Relaxed structures from a DFT study of In on Si's site at the coherent twin boundary on (111) in Si (Fd-3m)

They can include metastable forms, forms that only their symmetry keeps from distorting, and reference structures, such as a clean host or a free molecule. Many lattices were held, and may come from another functional. Learned potentials proposed many of the starting structures, and made any amorphous part.

A periodic cell with the fault and a point defect at one site (1 In and 287 Si atoms, charge -1), relaxed in r2SCAN:
288
Lattice="11.54 -6.6626 0 0 13.3252 0 0 0 37.7229" pbc="T T T"
Si 5.77 -3.325 2.343
Si 9.622 -3.335 2.343
Si 3.846 -0.012 2.297
Si 7.694 -0.001 2.345
Si 1.913 3.336 2.298
Si 5.779 3.336 2.298
Si 9.61 3.327 2.343
Si 0.006 6.659 2.343
Si 3.846 6.663 2.345
Si 7.687 6.659 2.343
Si 11.538 6.661 2.345
Si 1.923 10 2.343
Si 3.846 2.22 2.96
Si 7.693 -4.442 3.124
Si 1.926 -1.104 3.131
Si 5.767 -1.104 3.131
Si 9.62 -1.113 3.127
Si 0.007 2.22 3.131
Si 7.686 2.22 3.131
Si 1.927 5.546 3.131
Si 5.765 5.546 3.131
Si 9.613 5.55 3.127
Si 0 8.883 3.124
Si 3.846 8.887 3.128
Si 11.501 -4.46 5.494
Si 5.802 -1.137 5.494
Si 9.626 -1.117 5.486
In 3.846 2.219 5.475
Si 7.73 2.203 5.494
Si 9.606 5.545 5.486
Si 1.918 5.591 5.494
Si 5.774 5.591 5.494
Si -0.001 8.882 5.483
Si 3.846 8.893 5.486
Si 7.693 8.882 5.483
Si 1.89 12.189 5.494
Si 3.846 -2.211 6.263
Si 7.713 -2.244 6.261
Si 1.798 1.037 6.316
Si 5.894 1.037 6.316
Si 9.645 1.103 6.261
Si 0.01 4.434 6.263
Si 7.682 4.434 6.263
Si 11.518 4.419 6.261
Si 3.846 4.584 6.316
Si 1.914 7.8 6.261
Si 5.778 7.8 6.261
Si 9.587 7.765 6.261
Si 7.696 -2.223 8.62
Si 1.89 1.09 8.641
Si 5.801 1.09 8.641
Si 9.617 1.104 8.62
Si -0.001 4.439 8.619
Si 7.691 4.439 8.619
Si 11.534 4.44 8.62
Si 3.845 4.477 8.641
Si 1.925 7.774 8.62
Si 5.766 7.775 8.62
Si 9.613 7.766 8.62
Si 3.845 11.103 8.619
Si 5.772 -3.331 9.407
Si 9.616 -3.338 9.407
Si 3.845 0.002 9.397
Si 7.708 -0.011 9.441
Si 1.925 3.327 9.397
Si 5.765 3.327 9.397
Si 9.615 3.325 9.407
Si 0.002 6.662 9.407
Si 3.845 6.679 9.441
Si 7.688 6.662 9.407
Si 11.523 6.651 9.441
Si 1.919 9.994 9.407
Si 5.77 -3.33 11.783
Si 9.617 -3.337 11.783
Si 3.845 -0.002 11.774
Si 7.706 -0.01 11.805
Si 1.922 3.329 11.774
Si 5.769 3.329 11.774
Si 9.613 3.326 11.783
Si 0.003 6.66 11.783
Si 3.845 6.676 11.805
Si 7.688 6.66 11.783
Si 11.525 6.652 11.805
Si 1.92 9.995 11.783
Si 3.845 -2.221 12.569
Si 7.696 -2.23 12.581
Si 1.919 1.107 12.566
Si 5.771 1.107 12.565
Si 9.623 1.108 12.581
Si 0.001 4.438 12.569
Si 3.845 4.442 12.566
Si 7.69 4.438 12.569
Si 11.535 4.432 12.581
Si 1.918 7.777 12.581
Si 5.772 7.777 12.581
Si 9.607 7.77 12.581
Si 7.693 -2.227 14.931
Si 1.923 1.109 14.919
Si 5.769 1.109 14.919
Si 9.62 1.11 14.931
Si 0 4.439 14.922
Si 3.846 4.439 14.919
Si 7.692 4.439 14.922
Si 11.538 4.435 14.931
Si 1.919 7.774 14.931
Si 5.772 7.774 14.931
Si 9.612 7.772 14.931
Si 3.846 11.103 14.922
Si 5.769 -1.112 15.707
Si 9.617 -1.114 15.709
Si 0 2.218 15.707
Si 3.846 2.218 15.706
Si 7.692 2.218 15.707
Si 1.923 5.549 15.707
Si 5.768 5.549 15.707
Si 9.614 5.549 15.71
Si -0.001 8.881 15.721
Si 3.846 8.883 15.709
Si 7.692 8.881 15.721
Si 1.922 12.213 15.707
Si 1.923 -1.112 18.062
Si 5.769 -1.112 18.061
Si 9.617 -1.112 18.063
Si 0 2.219 18.062
Si 3.846 2.219 18.06
Si 7.692 2.219 18.062
Si 1.923 5.55 18.062
Si 5.769 5.55 18.062
Si 9.616 5.55 18.064
Si 0 8.882 18.072
Si 3.846 8.883 18.064
Si 7.693 8.882 18.072
Si 9.618 -3.333 18.85
Si 3.846 -0.001 18.847
Si 7.693 -0.002 18.847
Si 1.923 3.329 18.847
Si 5.769 3.329 18.847
Si 3.846 6.661 18.847
Si 1.924 9.993 18.85
Si -0.001 13.323 18.847
Si 5.769 -3.332 18.85
Si 9.615 3.33 18.85
Si 0 6.659 18.85
Si 7.692 6.659 18.85
Si 5.77 -3.331 21.203
Si 9.618 -3.332 21.203
Si 0 0 21.201
Si 3.847 0 21.201
Si 7.693 -0.001 21.201
Si 1.924 3.331 21.202
Si 5.77 3.331 21.202
Si 9.616 3.331 21.203
Si 0.001 6.661 21.203
Si 3.847 6.662 21.201
Si 7.693 6.661 21.203
Si 1.924 9.994 21.203
Si 9.617 -5.553 21.987
Si 3.847 -2.221 21.988
Si 7.694 -2.221 21.987
Si 1.923 1.11 21.987
Si 5.77 1.11 21.987
Si 9.617 1.109 21.987
Si 0.001 4.44 21.988
Si 3.847 4.441 21.987
Si 7.693 4.441 21.988
Si 1.924 7.772 21.987
Si 5.77 7.772 21.987
Si 0 11.104 21.987
Si 9.618 -5.552 24.341
Si 3.847 -2.22 24.341
Si 7.694 -2.22 24.341
Si 1.924 1.111 24.341
Si 5.771 1.111 24.341
Si 9.617 1.111 24.341
Si 0.001 4.442 24.341
Si 3.847 4.442 24.341
Si 7.694 4.442 24.341
Si 1.924 7.774 24.341
Si 5.77 7.774 24.341
Si 0.001 11.105 24.341
Si 7.694 -4.441 25.125
Si 1.924 -1.11 25.125
Si 5.77 -1.11 25.125
Si 9.617 -1.11 25.125
Si 0.001 2.222 25.125
Si 3.847 2.221 25.126
Si 7.694 2.222 25.125
Si 1.924 5.553 25.125
Si 5.771 5.553 25.125
Si 9.617 5.553 25.125
Si 0.001 8.884 25.125
Si 3.847 8.884 25.125
Si 7.695 -4.44 27.476
Si 1.925 -1.109 27.477
Si 5.77 -1.109 27.477
Si 9.618 -1.108 27.477
Si 0.002 2.224 27.477
Si 3.848 2.223 27.478
Si 7.694 2.224 27.477
Si 1.924 5.554 27.477
Si 5.772 5.553 27.477
Si 9.618 5.554 27.477
Si 0.001 8.885 27.476
Si 3.848 8.885 27.477
Si 5.771 -3.33 28.265
Si 9.617 -3.33 28.265
Si 0.002 0.002 28.262
Si 3.848 0.002 28.267
Si 7.693 0.002 28.262
Si 1.924 3.333 28.267
Si 5.771 3.333 28.267
Si 9.618 3.333 28.265
Si 0.001 6.665 28.265
Si 3.848 6.663 28.262
Si 7.694 6.665 28.265
Si 1.924 9.995 28.265
Si 5.771 -3.33 30.639
Si 9.617 -3.329 30.638
Si 0.004 0.004 30.634
Si 3.848 0.002 30.64
Si 7.692 0.004 30.634
Si 1.925 3.333 30.64
Si 5.771 3.333 30.64
Si 9.618 3.334 30.638
Si 0 6.665 30.639
Si 3.848 6.662 30.634
Si 7.695 6.665 30.638
Si 1.924 9.995 30.638
Si 7.695 -4.439 31.428
Si 1.924 -1.108 31.426
Si 5.772 -1.108 31.426
Si 9.614 -1.106 31.421
Si 0.001 2.223 31.426
Si 3.848 2.223 31.431
Si 7.695 2.223 31.426
Si 1.925 5.555 31.426
Si 5.771 5.555 31.426
Si 9.622 5.557 31.421
Si 0.001 8.886 31.428
Si 3.848 8.881 31.421
Si 7.694 -4.44 33.782
Si 1.924 -1.11 33.778
Si 5.77 -1.11 33.778
Si 9.61 -1.105 33.771
Si 0 2.223 33.778
Si 3.847 2.222 33.784
Si 7.694 2.223 33.779
Si 1.923 5.554 33.779
Si 5.771 5.554 33.778
Si 9.625 5.558 33.771
Si 0 8.885 33.782
Si 3.847 8.876 33.771
Si 11.531 -2.214 34.548
Si 7.704 4.449 34.548
Si 3.847 11.094 34.548
Si 9.618 -5.55 34.567
Si 7.693 -2.219 34.567
Si 1.922 1.111 34.566
Si 5.772 1.111 34.566
Si 9.616 1.113 34.567
Si 3.847 4.445 34.566
Si 1.924 7.774 34.567
Si 5.771 7.774 34.566
Si 0.002 11.106 34.567
Si 9.617 -5.551 36.923
Si 7.692 -2.22 36.923
Si 11.526 -2.212 36.896
Si 1.924 1.111 36.921
Si 5.769 1.111 36.921
Si 9.616 1.112 36.923
Si 3.847 4.442 36.921
Si 7.708 4.45 36.896
Si 1.923 7.772 36.923
Si 5.771 7.772 36.923
Si 0.002 11.105 36.923
Si 3.847 11.089 36.896
Si 9.617 -3.329 37.707
Si 0.001 0.001 37.71
Si 3.847 -0.027 37.679
Si 7.693 0.001 37.71
Si 11.538 0 37.707
Si 1.9 3.346 37.679
Si 5.794 3.346 37.679
Si 9.617 3.334 37.707
Si 3.847 6.662 37.71
Si 7.695 6.662 37.707
Si 1.925 9.993 37.707
Si 5.768 9.993 37.707

A periodic cell with the fault and a point defect at one site (1 In and 287 Si atoms, charge -1), relaxed in r2SCAN:
288
Lattice="11.54 -6.6626 0 0 13.3252 0 0 0 37.7229" pbc="T T T"
Si 9.588 -3.325 2.343
Si 3.847 -0.148 2.287
Si 0.01 0.005 2.344
Si 7.684 0.005 2.344
Si 11.52 0.021 2.343
Si 9.646 3.338 2.343
Si 1.796 3.405 2.287
Si 5.897 3.404 2.287
Si 3.847 6.651 2.344
Si 7.714 6.684 2.343
Si 1.914 9.965 2.343
Si 5.779 9.965 2.343
Si 7.694 -4.442 3.123
Si 11.502 -4.426 3.113
Si 5.775 -1.151 3.113
Si 9.608 -1.106 3.12
In 3.846 2.22 3.122
Si 7.731 2.237 3.113
Si 1.891 5.577 3.113
Si 5.803 5.577 3.113
Si 9.626 5.557 3.12
Si 0 8.883 3.123
Si 3.847 8.873 3.12
Si 1.918 12.174 3.113
Si 7.694 -4.442 5.482
Si 1.928 -1.105 5.476
Si 5.766 -1.105 5.476
Si 9.614 -1.11 5.478
Si 0.007 2.221 5.476
Si 7.686 2.221 5.476
Si 1.926 5.545 5.476
Si 5.768 5.545 5.476
Si 9.62 5.553 5.478
Si 0 8.883 5.482
Si 3.847 8.879 5.478
Si 3.847 2.22 5.639
Si 9.623 -5.55 6.262
Si 7.688 -2.218 6.262
Si 1.916 1.105 6.306
Si 5.778 1.105 6.306
Si 9.612 1.113 6.262
Si -0.001 4.442 6.262
Si 7.695 4.442 6.262
Si 3.847 4.451 6.305
Si 1.924 7.766 6.262
Si 5.77 7.766 6.262
Si 0.006 11.107 6.262
Si 3.847 11.102 6.261
Si 3.847 -2.221 8.618
Si 7.695 -2.221 8.619
Si 1.901 1.096 8.646
Si 5.793 1.096 8.646
Si 9.617 1.107 8.619
Si 0.001 4.44 8.618
Si 7.693 4.44 8.618
Si 11.538 4.442 8.619
Si 3.847 4.467 8.646
Si 1.925 7.773 8.619
Si 5.768 7.773 8.619
Si 9.617 7.77 8.619
Si 5.772 -3.331 9.406
Si 9.617 -3.334 9.406
Si 3.847 0 9.409
Si 7.708 -0.009 9.432
Si 1.924 3.33 9.409
Si 5.77 3.33 9.409
Si 9.617 3.328 9.406
Si 0.002 6.662 9.407
Si 3.847 6.678 9.432
Si 7.692 6.662 9.406
Si 11.526 6.654 9.432
Si 1.922 9.994 9.406
Si 5.771 -3.331 11.782
Si 9.618 -3.334 11.782
Si 3.847 -0.002 11.783
Si 7.702 -0.006 11.798
Si 1.923 3.331 11.783
Si 5.772 3.331 11.783
Si 9.617 3.329 11.782
Si 0.002 6.662 11.782
Si 3.847 6.671 11.799
Si 7.692 6.662 11.782
Si 11.532 6.657 11.799
Si 1.923 9.994 11.782
Si 3.847 -2.222 12.571
Si 7.695 -2.227 12.577
Si 1.922 1.109 12.571
Si 5.772 1.109 12.571
Si 9.622 1.11 12.577
Si 0 4.441 12.571
Si 3.847 4.442 12.571
Si 7.694 4.441 12.571
Si 1.921 7.776 12.577
Si 5.774 7.776 12.577
Si 9.612 7.773 12.577
Si -0.001 11.099 12.577
Si 9.615 -5.552 14.928
Si 3.847 -2.222 14.924
Si 7.694 -2.224 14.928
Si 1.924 1.11 14.923
Si 5.771 1.11 14.923
Si 9.62 1.111 14.928
Si 0 4.441 14.924
Si 3.847 4.441 14.923
Si 7.695 4.441 14.924
Si 1.922 7.774 14.928
Si 5.773 7.774 14.928
Si 0 11.101 14.928
Si 7.694 -4.443 15.716
Si 1.924 -1.111 15.708
Si 5.77 -1.111 15.708
Si 9.617 -1.111 15.71
Si 0.001 2.22 15.708
Si 3.847 2.22 15.708
Si 7.694 2.22 15.708
Si 1.924 5.551 15.708
Si 5.771 5.551 15.708
Si 9.617 5.551 15.71
Si 0 8.883 15.716
Si 3.847 8.883 15.71
Si 7.694 -4.442 18.068
Si 1.924 -1.111 18.062
Si 5.77 -1.111 18.062
Si 9.617 -1.111 18.064
Si 0 2.221 18.062
Si 3.847 2.221 18.062
Si 7.694 2.221 18.062
Si 1.923 5.552 18.062
Si 5.77 5.552 18.062
Si 9.617 5.552 18.064
Si 0 8.883 18.068
Si 3.847 8.883 18.064
Si 5.77 -3.331 18.849
Si 9.618 -3.332 18.849
Si 0 0 18.848
Si 3.847 0 18.847
Si 7.693 0 18.848
Si 1.924 3.331 18.847
Si 5.77 3.331 18.848
Si 9.616 3.331 18.849
Si 0 6.661 18.849
Si 3.847 6.662 18.848
Si 7.693 6.661 18.849
Si 1.924 9.994 18.849
Si 5.77 -3.331 21.203
Si 9.617 -3.331 21.203
Si 0 0 21.202
Si 3.847 0 21.202
Si 7.693 0 21.202
Si 1.923 3.331 21.202
Si 5.77 3.331 21.202
Si 9.616 3.331 21.203
Si 0 6.662 21.203
Si 3.847 6.662 21.202
Si 7.693 6.662 21.203
Si 1.923 9.994 21.203
Si 9.616 -5.553 21.987
Si 3.846 -2.221 21.987
Si 7.693 -2.221 21.987
Si 1.923 1.11 21.987
Si 5.77 1.11 21.987
Si 9.616 1.11 21.987
Si 0 4.441 21.987
Si 3.846 4.441 21.987
Si 7.693 4.441 21.987
Si 1.923 7.773 21.987
Si 5.77 7.773 21.987
Si 0 11.104 21.987
Si 9.616 -5.552 24.341
Si 3.846 -2.221 24.34
Si 7.693 -2.22 24.341
Si 1.923 1.111 24.341
Si 5.769 1.111 24.341
Si 9.616 1.111 24.341
Si -0.001 4.442 24.34
Si 3.846 4.442 24.341
Si 7.693 4.442 24.34
Si 1.923 7.773 24.341
Si 5.769 7.773 24.341
Si -0.001 11.105 24.341
Si 7.693 -4.442 25.125
Si 1.923 -1.11 25.125
Si 5.769 -1.11 25.125
Si 9.616 -1.11 25.125
Si 0 2.222 25.125
Si 3.846 2.221 25.126
Si 7.692 2.222 25.125
Si 1.922 5.552 25.125
Si 5.77 5.552 25.125
Si 9.616 5.552 25.125
Si -0.001 8.884 25.125
Si 3.846 8.884 25.125
Si 7.693 -4.441 27.477
Si 1.924 -1.11 27.476
Si 5.768 -1.11 27.476
Si 9.616 -1.11 27.477
Si 0 2.223 27.476
Si 3.846 2.222 27.478
Si 7.692 2.223 27.476
Si 1.922 5.552 27.476
Si 5.77 5.552 27.476
Si 9.616 5.553 27.477
Si -0.001 8.884 27.477
Si 3.846 8.884 27.477
Si 5.77 -3.331 28.266
Si 9.616 -3.331 28.266
Si 0.001 0.002 28.26
Si 3.846 0.001 28.267
Si 7.691 0.002 28.261
Si 1.923 3.332 28.267
Si 5.769 3.332 28.267
Si 9.616 3.332 28.266
Si -0.001 6.663 28.266
Si 3.846 6.661 28.261
Si 7.692 6.664 28.266
Si 1.922 9.995 28.265
Si 5.769 -3.331 30.639
Si 9.616 -3.33 30.639
Si 0.003 0.003 30.631
Si 3.846 0.001 30.64
Si 7.688 0.003 30.631
Si 1.923 3.332 30.641
Si 5.769 3.332 30.641
Si 9.616 3.332 30.639
Si -0.001 6.663 30.639
Si 3.846 6.659 30.631
Si 7.693 6.663 30.639
Si 1.923 9.994 30.639
Si 7.693 -4.441 31.428
Si 1.922 -1.109 31.427
Si 5.77 -1.109 31.427
Si 9.609 -1.106 31.418
Si 0 2.221 31.427
Si 3.846 2.222 31.433
Si 7.693 2.221 31.427
Si 1.923 5.553 31.427
Si 5.769 5.553 31.427
Si 9.623 5.557 31.418
Si -0.001 8.884 31.428
Si 3.846 8.877 31.418
Si 7.693 -4.441 33.782
Si 1.925 -1.11 33.78
Si 5.768 -1.11 33.78
Si 9.605 -1.103 33.766
Si 0.001 2.223 33.78
Si 3.846 2.221 33.787
Si 7.691 2.223 33.78
Si 1.922 5.551 33.78
Si 5.77 5.551 33.78
Si 9.628 5.559 33.766
Si -0.001 8.884 33.782
Si 3.846 8.871 33.766
Si 11.524 -2.211 34.542
Si 7.709 4.451 34.542
Si 3.846 11.087 34.542
Si 9.619 -5.55 34.565
Si 7.69 -2.219 34.565
Si 1.923 1.111 34.574
Si 5.77 1.111 34.574
Si 9.614 1.113 34.565
Si 3.846 4.442 34.574
Si 1.922 7.77 34.565
Si 5.77 7.77 34.565
Si 0.003 11.106 34.565
Si 9.618 -5.55 36.922
Si 7.69 -2.221 36.922
Si 11.524 -2.212 36.887
Si 1.927 1.112 36.931
Si 5.766 1.112 36.931
Si 9.615 1.113 36.922
Si 3.847 4.438 36.931
Si 7.709 4.451 36.887
Si 1.922 7.77 36.922
Si 5.771 7.77 36.922
Si 0.003 11.104 36.922
Si 3.847 11.086 36.887
Si 9.615 -3.327 37.705
Si 0.001 0.001 37.708
Si 3.847 -0.038 37.683
Si 7.692 0.001 37.709
Si 11.536 0 37.705
Si 9.618 3.335 37.705
Si 1.89 3.35 37.683
Si 5.803 3.35 37.683
Si 3.847 6.661 37.708
Si 7.698 6.662 37.705
Si 1.926 9.99 37.705
Si 5.767 9.99 37.705

A periodic cell with the fault and a point defect at one site (1 In and 287 Si atoms, charge -1), relaxed in r2SCAN:
288
Lattice="11.54 -6.6626 0 0 13.3252 0 0 0 37.7229" pbc="T T T"
Si 5.767 -3.329 2.338
Si 9.62 -3.337 2.335
Si 3.84 0.002 2.335
Si 7.694 0.001 2.342
Si 1.921 3.326 2.335
Si 5.773 3.334 2.339
Si 9.621 3.338 2.335
Si 0 6.66 2.338
Si 3.847 6.664 2.342
Si 7.701 6.664 2.335
Si 1.919 10.001 2.335
Si 0 0.001 2.502
Si 7.693 -4.44 3.121
Si 5.765 -1.106 3.123
Si 9.617 -1.116 3.123
Si 3.848 2.223 3.121
Si 7.699 2.225 3.123
Si 1.924 5.547 3.123
Si 5.776 5.557 3.123
Si 0 8.883 3.122
Si 3.841 8.888 3.123
Si 1.932 -1.114 3.167
Si 0 2.232 3.167
Si 9.608 5.548 3.167
Si 7.694 -4.441 5.479
Si 1.946 -1.122 5.509
Si 5.77 -1.111 5.482
Si 9.618 -1.108 5.482
Si 0 2.249 5.509
Si 3.846 2.222 5.479
Si 7.692 2.223 5.482
Si 9.594 5.541 5.509
Si 1.922 5.555 5.482
Si 5.77 5.552 5.482
Si 0 8.886 5.479
Si 3.848 8.886 5.482
Si 9.617 -5.551 6.267
Si 3.861 -2.227 6.29
Si 7.695 -2.219 6.265
Si 1.923 1.112 6.267
Si 5.77 1.111 6.265
Si 9.616 1.113 6.265
Si 3.846 4.443 6.265
Si 7.68 4.436 6.29
Si 0 4.459 6.29
Si 1.924 7.776 6.265
Si 5.771 7.774 6.265
Si 0 11.107 6.267
Si 9.615 -5.55 8.62
Si 3.856 -2.225 8.636
Si 7.694 -2.22 8.62
Si 1.925 1.113 8.62
Si 5.769 1.111 8.62
Si 9.616 1.113 8.62
Si 3.845 4.443 8.62
Si 7.683 4.438 8.636
Si 0 4.455 8.636
Si 1.923 7.776 8.62
Si 5.771 7.774 8.62
Si 0 11.104 8.62
Si 5.777 -3.334 9.418
Si 9.617 -3.328 9.411
Si 0 0.002 9.406
Si 3.848 0.001 9.411
Si 7.693 0.002 9.408
Si 1.923 3.334 9.411
Si 5.763 3.329 9.418
Si 9.615 3.333 9.411
Si 0 6.673 9.418
Si 3.847 6.664 9.408
Si 7.692 6.663 9.411
Si 1.925 9.995 9.411
Si 5.774 -3.332 11.789
Si 9.617 -3.33 11.784
Si 0 0.001 11.78
Si 3.847 0.001 11.784
Si 7.693 0.001 11.782
Si 1.924 3.333 11.784
Si 5.766 3.33 11.789
Si 9.616 3.332 11.784
Si 0 6.668 11.789
Si 3.847 6.664 11.782
Si 7.693 6.664 11.784
Si 1.924 9.995 11.784
Si 9.617 -5.551 12.57
Si 3.848 -2.22 12.571
Si 7.695 -2.219 12.574
Si 1.923 1.111 12.57
Si 5.77 1.11 12.574
Si 9.615 1.112 12.574
Si 0 4.444 12.571
Si 3.845 4.444 12.574
Si 7.692 4.442 12.571
Si 1.925 7.775 12.574
Si 5.77 7.772 12.574
Si 0 11.106 12.57
Si 9.617 -5.551 14.922
Si 3.847 -2.22 14.923
Si 7.694 -2.219 14.925
Si 1.923 1.111 14.922
Si 5.771 1.11 14.925
Si 9.616 1.111 14.925
Si 0 4.443 14.923
Si 3.846 4.443 14.925
Si 7.693 4.442 14.923
Si 1.924 7.774 14.925
Si 5.77 7.773 14.925
Si 0 11.105 14.923
Si 7.694 -4.441 15.708
Si 1.923 -1.11 15.707
Si 5.77 -1.11 15.709
Si 9.617 -1.11 15.709
Si 0 2.221 15.707
Si 3.846 2.221 15.708
Si 7.693 2.222 15.709
Si 1.923 5.553 15.709
Si 5.77 5.552 15.709
Si 9.617 5.553 15.707
Si 0 8.884 15.708
Si 3.847 8.884 15.709
Si 7.694 -4.441 18.062
Si 1.924 -1.11 18.061
Si 5.77 -1.11 18.062
Si 9.617 -1.11 18.062
Si 0 2.221 18.061
Si 3.847 2.221 18.062
Si 7.694 2.221 18.062
Si 1.923 5.552 18.062
Si 5.771 5.552 18.062
Si 9.617 5.553 18.061
Si 0 8.884 18.062
Si 3.847 8.884 18.062
Si 5.77 -3.331 18.847
Si 9.617 -3.331 18.847
Si 0 0 18.847
Si 3.847 0 18.847
Si 7.693 0 18.847
Si 1.923 3.331 18.847
Si 5.77 3.331 18.847
Si 9.617 3.332 18.847
Si 0 6.663 18.847
Si 3.847 6.663 18.847
Si 7.694 6.663 18.847
Si 1.923 9.994 18.847
Si 5.77 -3.331 21.2
Si 9.617 -3.332 21.201
Si 0 0 21.201
Si 3.847 0 21.201
Si 7.694 0 21.201
Si 1.924 3.331 21.201
Si 5.771 3.331 21.2
Si 9.617 3.331 21.201
Si 0 6.662 21.2
Si 3.847 6.662 21.201
Si 7.694 6.662 21.201
Si 1.923 9.994 21.201
Si 9.617 -5.553 21.986
Si 3.846 -2.221 21.986
Si 7.693 -2.222 21.985
Si 1.923 1.11 21.986
Si 5.77 1.11 21.985
Si 9.617 1.11 21.985
Si 0 4.441 21.986
Si 3.847 4.441 21.985
Si 7.694 4.441 21.986
Si 1.923 7.772 21.985
Si 5.77 7.773 21.985
Si 0 11.104 21.986
Si 9.617 -5.553 24.34
Si 3.846 -2.221 24.34
Si 7.693 -2.222 24.338
Si 1.924 1.11 24.34
Si 5.77 1.111 24.338
Si 9.618 1.109 24.338
Si 0 4.44 24.34
Si 3.848 4.44 24.338
Si 7.694 4.441 24.34
Si 1.923 7.772 24.338
Si 5.77 7.773 24.338
Si 0 11.103 24.34
Si 7.693 -4.443 25.125
Si 1.923 -1.111 25.125
Si 5.77 -1.11 25.122
Si 9.615 -1.112 25.122
Si 0 2.219 25.126
Si 3.847 2.22 25.125
Si 7.695 2.219 25.121
Si 1.925 5.55 25.122
Si 5.77 5.553 25.122
Si 9.618 5.552 25.125
Si 0 8.882 25.125
Si 3.845 8.882 25.122
Si 7.693 -4.442 27.477
Si 1.923 -1.111 27.478
Si 5.77 -1.108 27.472
Si 9.615 -1.114 27.472
Si 0.001 2.219 27.478
Si 3.849 2.221 27.477
Si 7.697 2.219 27.472
Si 1.926 5.549 27.472
Si 5.771 5.554 27.472
Si 9.618 5.552 27.478
Si 0.001 8.881 27.477
Si 3.844 8.882 27.472
Si 5.765 -3.329 28.255
Si 9.617 -3.333 28.265
Si 0 -0.001 28.271
Si 3.847 -0.001 28.265
Si 7.694 -0.001 28.265
Si 1.923 3.33 28.265
Si 5.776 3.333 28.255
Si 9.617 3.331 28.265
Si 0 6.655 28.255
Si 3.847 6.662 28.265
Si 7.694 6.661 28.265
Si 1.923 9.993 28.265
Si 5.759 -3.326 30.625
Si 9.616 -3.334 30.638
Si 0.001 -0.001 30.646
Si 3.846 0.001 30.638
Si 7.694 -0.001 30.639
Si 1.925 3.329 30.638
Si 5.782 3.337 30.624
Si 9.619 3.33 30.638
Si 0 6.648 30.624
Si 3.847 6.662 30.639
Si 7.695 6.664 30.638
Si 1.921 9.993 30.638
Si 7.678 -4.433 31.406
Si 1.924 -1.112 31.436
Si 5.768 -1.109 31.427
Si 9.616 -1.114 31.427
Si 0.001 2.221 31.435
Si 3.863 2.229 31.406
Si 7.697 2.221 31.427
Si 1.925 5.548 31.427
Si 5.773 5.553 31.427
Si 9.617 5.551 31.435
Si 0.001 8.864 31.405
Si 3.844 8.884 31.427
Si 7.678 -4.433 33.749
Si 3.862 2.229 33.749
Si 0 8.865 33.749
Si 1.92 -1.109 33.791
Si 5.769 -1.109 33.782
Si 9.615 -1.113 33.782
Si 0 2.217 33.791
Si 7.696 2.22 33.782
Si 1.925 5.549 33.782
Si 5.771 5.554 33.782
Si 9.62 5.553 33.791
Si 3.844 8.882 33.782
Si 9.585 -5.534 34.543
Si 1.956 1.128 34.543
Si 0.001 11.066 34.543
Si 3.846 -2.221 34.568
Si 7.69 -2.222 34.565
Si 5.772 1.114 34.565
Si 9.619 1.107 34.565
Si 0.001 4.44 34.568
Si 3.851 4.441 34.565
Si 7.695 4.442 34.568
Si 1.922 7.769 34.565
Si 5.769 7.776 34.565
Si 9.49 -5.479 36.87
Si 3.838 -2.215 36.925
Si 7.674 -2.199 36.926
Si 5.799 1.117 36.926
Si 9.608 1.082 36.926
Si 2.05 1.184 36.87
Si 0 4.431 36.926
Si 7.703 4.447 36.925
Si 3.867 4.463 36.926
Si 1.932 7.745 36.926
Si 5.741 7.779 36.926
Si 0 10.958 36.87
Si 5.762 -3.326 37.702
Si 9.585 -3.306 37.695
In 0 0 37.708
Si 3.885 0.016 37.695
Si 7.694 0 37.706
Si 5.78 3.337 37.703
Si 9.612 3.291 37.695
Si 1.956 3.356 37.695
Si 0 6.653 37.702
Si 3.847 6.663 37.706
Si 7.656 6.679 37.695
Si 1.929 9.954 37.695
